Relaxed point defects in PbTiO3 (Pm-3m)

Each is one defect in a periodic cell, named by the atoms that it adds and removes. Nearby atoms may have rearranged, and its site needn't be the most stable one. Unless it was free, the lattice is the bulk crystal's, which may come from another functional.

Ti in place of one Pb atom (O36Pb11Ti13, charge +1, atomic moments summing to 0.9 μB), loosely relaxed in r2SCAN:
60
Lattice="3.9351 7.8702 3.9351 3.9351 3.9351 -7.8702 -3.9351 7.8702 -3.9351" pbc="T T T"
Ti 1.849 9.865 -9.897
Ti 1.879 13.737 -9.883
Pb 3.781 7.802 -7.967
Pb 3.756 11.788 -7.95
O 2.309 5.703 -7.87
O -1.797 9.899 -7.884
O 1.919 9.887 -7.878
Pb -0.122 11.769 -7.927
Pb 3.796 15.728 -7.941
O 2.135 13.786 -7.826
O 2.228 3.922 -6.055
O 3.973 17.742 -6.107
O 1.987 7.846 -5.975
Ti 1.882 9.819 -5.967
O 3.955 9.789 -5.992
Ti 5.78 9.772 -5.977
O 0.037 13.769 -5.981
Ti 5.806 13.792 -5.95
Ti 1.912 5.895 -5.925
O -1.752 7.895 -5.899
Ti -2.077 9.811 -5.898
O 2.049 11.817 -5.859
Ti 1.883 13.747 -5.94
O 1.999 15.764 -5.888
O 0.046 9.906 -5.815
O 5.954 11.805 -5.783
O 4.01 6.016 -5.743
O 3.971 13.809 -5.705
O 1.949 5.862 -3.957
Pb 3.78 7.83 -3.963
Pb -0.169 7.872 -3.961
Ti 6.872 11.629 -4.028
Pb -0.116 11.739 -4.045
O -1.695 5.899 -3.906
O 2.078 9.832 -3.922
O -1.949 9.872 -3.92
O 5.842 9.933 -3.92
Pb 3.658 11.822 -3.941
O 1.861 13.803 -3.859
Pb 3.743 15.703 -3.911
O 4.013 13.695 -2.088
Ti 1.888 5.877 -2.01
O 2.095 7.877 -1.957
O 0.037 9.798 -1.992
Ti 1.873 9.817 -2.016
O -1.874 3.925 -1.898
O 2.023 3.946 -1.916
O -1.886 7.885 -1.931
Ti 5.801 9.781 -1.929
O 3.963 9.939 -1.853
O -1.795 11.839 -1.92
O 1.921 11.848 -1.902
Ti 1.808 13.83 -1.923
O 0.064 5.938 -1.825
O 0.005 14.089 -1.554
Pb 3.75 11.816 -0.052
O 2.161 5.933 0.034
Pb 3.766 7.835 -0.019
O 1.935 9.81 0.042
O 3.986 9.807 1.883

Pb in place of one O atom (O35Pb13Ti12, charge +2), loosely relaxed in r2SCAN:
60
Lattice="3.9351 7.8702 3.9351 3.9351 3.9351 -7.8702 -3.9351 7.8702 -3.9351" pbc="T T T"
O 1.89 11.879 -9.884
Ti 1.954 9.976 -9.824
O 1.956 9.849 -7.922
O 1.934 13.786 -7.917
Pb 0.124 7.877 -7.77
Pb 0.109 11.701 -7.661
Pb 4.086 15.71 -7.636
Pb 3.733 6.217 -6.276
O 3.943 9.813 -5.969
O 0.003 9.862 -6.022
O 1.942 11.808 -5.984
O 3.929 13.802 -5.967
O 1.921 15.729 -5.982
O 1.882 7.84 -5.929
Ti 2.027 9.715 -5.872
Ti 5.913 9.691 -5.891
O 5.844 11.833 -5.922
O 3.904 17.737 -5.921
Ti -1.94 9.795 -5.761
Ti 2.054 13.723 -5.844
Ti 1.392 5.598 -5.67
Ti 5.951 13.747 -5.726
O 1.96 9.874 -3.998
O 5.883 9.854 -3.986
Pb 4.027 11.612 -4.018
Pb 0.12 11.725 -3.972
O 1.828 13.785 -3.986
O 1.837 5.864 -3.918
Pb 0.098 7.923 -3.871
O -1.758 9.853 -3.936
O 5.736 13.746 -3.883
Pb -0.015 3.751 -3.685
Pb 4.106 7.948 -3.658
O 3.937 5.884 -2.069
O 2.021 7.873 -2.073
O 3.968 9.774 -2.107
O 3.651 14.096 -2.101
O 1.893 3.965 -1.982
O -0.05 5.951 -1.989
Ti 2.108 5.974 -1.992
O 0.202 9.781 -2.019
O 5.719 11.716 -1.996
O -1.803 11.795 -1.997
O 1.976 11.811 -2.006
Ti 1.874 13.682 -1.973
O -0.057 13.903 -2.014
O 1.762 15.804 -1.968
O -0.027 2.058 -1.862
Ti 2.114 9.849 -1.88
Ti -1.58 9.829 -1.839
Ti 5.966 9.793 -1.837
Pb 0.13 4.367 -0.365
Pb 0.022 15.424 -0.155
O 1.919 5.936 -0.05
O 5.799 9.842 -0.004
O 2.045 9.854 -0.014
O 1.838 13.797 -0.031
Pb 4.043 7.834 0.135
Pb 0.181 7.878 0.175
O 1.952 11.832 1.936

Pb in place of one O atom (O35Pb13Ti12, charge +4), loosely relaxed in r2SCAN:
60
Lattice="3.9351 7.8702 3.9351 3.9351 3.9351 -7.8702 -3.9351 7.8702 -3.9351" pbc="T T T"
Ti 2.029 9.839 -9.775
O 0.007 10.139 -9.84
Pb 0.035 12.457 -9.802
O 1.97 9.851 -7.86
O 1.974 13.786 -7.923
O 1.968 5.899 -7.838
O -1.96 9.826 -7.85
Pb 3.918 11.759 -7.841
Pb 4.018 15.835 -7.75
Pb -0.016 11.566 -7.201
Ti 1.62 6.034 -5.955
O -0.129 6.181 -5.936
O 2.19 7.831 -5.916
O 5.705 7.846 -5.905
O 0.011 9.718 -5.867
O 3.929 9.951 -5.938
O 1.867 11.797 -5.857
O 3.928 13.667 -5.92
Ti 2.006 13.798 -5.906
Ti 5.837 13.816 -5.913
O 2.128 15.772 -5.929
O 5.729 15.77 -5.872
Ti 2.013 9.735 -5.812
Ti -2.074 9.781 -5.8
O 1.934 5.922 -3.985
O 5.878 9.866 -3.951
Pb 3.969 11.75 -4
O 1.918 13.82 -3.966
Pb 3.809 15.848 -3.973
Pb 0.084 3.893 -3.871
Pb -0.111 7.879 -3.879
Pb 4.007 7.876 -3.884
O -1.983 9.844 -3.856
O 2.058 9.785 -3.929
Pb 0.104 11.906 -3.92
O 2.157 11.816 -2.054
O 2.043 3.918 -1.951
O 0 5.781 -1.968
Ti 1.967 5.965 -2.044
O 3.931 5.99 -1.997
O -1.687 7.9 -1.972
O 3.977 9.674 -1.957
Ti 5.907 9.885 -1.98
O 0.158 10.061 -2.009
O 5.63 11.843 -1.958
O -0.035 13.641 -1.987
Ti 1.925 13.665 -1.965
O 1.784 15.75 -1.958
O -0.031 2.074 -1.922
O 1.867 7.875 -1.928
Ti 2.103 9.827 -1.921
Ti -1.592 9.998 -1.923
Pb -0.013 3.937 -0.084
Pb 3.958 7.846 -0.112
O 1.953 5.858 -0.019
O 1.997 9.917 0.003
O 1.948 13.74 -0.025
Ti 1.867 5.831 1.852
O 2.045 7.869 1.897
Pb 3.8 7.637 3.306

Pb in place of one Ti atom (O36Pb13Ti11, charge -2), loosely relaxed in r2SCAN:
60
Lattice="3.9351 7.8702 3.9351 3.9351 3.9351 -7.8702 -3.9351 7.8702 -3.9351" pbc="T T T"
O -0.047 9.932 -9.828
Pb 2.11 13.577 -9.676
O 1.998 10.026 -7.946
Pb 0.089 7.764 -7.811
Pb 3.974 19.557 -7.827
Pb 4.046 7.767 -7.744
Pb 0.009 11.651 -7.712
Pb 4.084 11.671 -7.701
Pb 4.02 15.662 -7.727
O 1.527 13.968 -7.546
O 3.764 5.824 -6.248
O 2.023 7.921 -6.065
O -0.016 9.801 -6.083
O 3.885 13.683 -6.031
Ti 1.985 5.842 -5.86
O 5.579 8.021 -5.888
Ti -1.938 9.753 -5.874
Ti 2.009 9.796 -5.863
O 3.884 10.065 -5.927
O 1.77 11.83 -5.864
O -0.017 6.148 -5.775
O -2.097 7.89 -5.761
Ti 2.012 13.711 -5.814
Ti 5.953 13.755 -5.838
O 5.692 15.694 -5.833
O 2.012 15.794 -5.812
O -1.894 10.153 -4.096
O 2.079 6.084 -3.965
O 1.907 9.8 -4.009
O 5.899 9.931 -3.952
O 5.659 13.71 -3.972
Pb 0.075 3.842 -3.879
Pb 0.141 7.746 -3.91
Pb 0.075 11.729 -3.897
Pb 4.036 11.703 -3.874
O 2.015 13.949 -3.882
Pb 3.985 7.85 -3.832
O -1.971 7.523 -2.627
O 2.065 4.009 -2.162
O -0.01 5.788 -2.164
O 2.308 11.853 -2.214
O 3.958 9.774 -2.066
O -0.025 13.675 -2.105
O 0.299 10.402 -1.989
O -0.033 2.092 -1.907
Ti -1.894 5.82 -1.944
Ti 2.017 5.875 -1.912
O 1.785 7.93 -1.93
Ti 2.045 9.814 -1.889
Ti 5.947 9.771 -1.907
O 5.706 11.842 -1.921
Ti 2.042 13.661 -1.928
O 3.845 6.099 -1.705
O 1.787 13.373 -0.097
O 1.746 5.904 -0.02
O 5.788 9.876 -0.001
O 2.039 10.004 -0.002
Pb 4.066 7.766 0.066
O 1.979 7.9 1.796
Ti 2.033 5.87 2.022

Pb in place of one Ti atom (O36Pb13Ti11, charge -1, atomic moments summing to 0.9 μB), loosely relaxed in r2SCAN:
60
Lattice="3.9351 7.8702 3.9351 3.9351 3.9351 -7.8702 -3.9351 7.8702 -3.9351" pbc="T T T"
O -0.046 9.913 -9.846
Pb 2.057 13.689 -9.746
O 1.996 9.982 -7.924
Pb 0.106 7.773 -7.786
Pb 4.015 7.801 -7.765
Pb 0.041 11.675 -7.712
Pb 4.079 11.68 -7.709
Pb 4.074 15.684 -7.723
O 1.562 13.794 -7.646
O 3.782 5.836 -6.211
O 2.011 7.912 -6.058
O -0.014 9.791 -6.058
O 3.884 13.698 -6.043
O 1.979 15.773 -5.951
Ti 1.982 5.837 -5.854
O 5.582 8.026 -5.872
Ti -1.92 9.762 -5.886
O 3.888 10.067 -5.92
O 5.722 15.718 -5.863
O -0.02 6.112 -5.829
O -2.096 7.898 -5.801
Ti 2.017 9.791 -5.839
Ti 5.962 9.83 -5.839
O 1.78 11.826 -5.833
Ti 2.033 13.716 -5.821
O -1.917 10.141 -4.089
O 2.039 6.064 -3.968
O 1.906 9.78 -3.987
O 5.903 9.976 -3.958
O 5.692 13.719 -3.98
Pb 0.091 3.836 -3.862
Pb -3.864 7.737 -3.871
Pb 0.142 7.731 -3.885
Pb 0.123 11.743 -3.883
O 2.003 13.948 -3.914
Pb 4.003 7.811 -3.79
Pb 4.021 11.702 -3.846
O -1.97 7.65 -2.413
O 2.048 3.99 -2.173
O 2.179 11.851 -2.176
O -0.021 5.807 -2.143
O 3.944 9.794 -2.079
O -0.033 13.708 -2.105
O 0.222 10.255 -1.992
O -0.029 2.095 -1.934
Ti -1.895 5.836 -1.911
Ti 2.019 5.856 -1.906
O 1.812 7.909 -1.93
Ti 2.047 9.786 -1.887
Ti 5.953 9.773 -1.913
O 5.727 11.833 -1.915
Ti 2.028 13.687 -1.926
O 3.859 6.073 -1.78
O 1.808 13.54 -0.072
O 1.766 5.894 -0.028
O 5.785 9.823 -0.023
O 2.031 9.998 -0.014
Pb 4.052 7.763 0.072
O 1.98 7.909 1.788
Ti 2.033 9.816 2.031
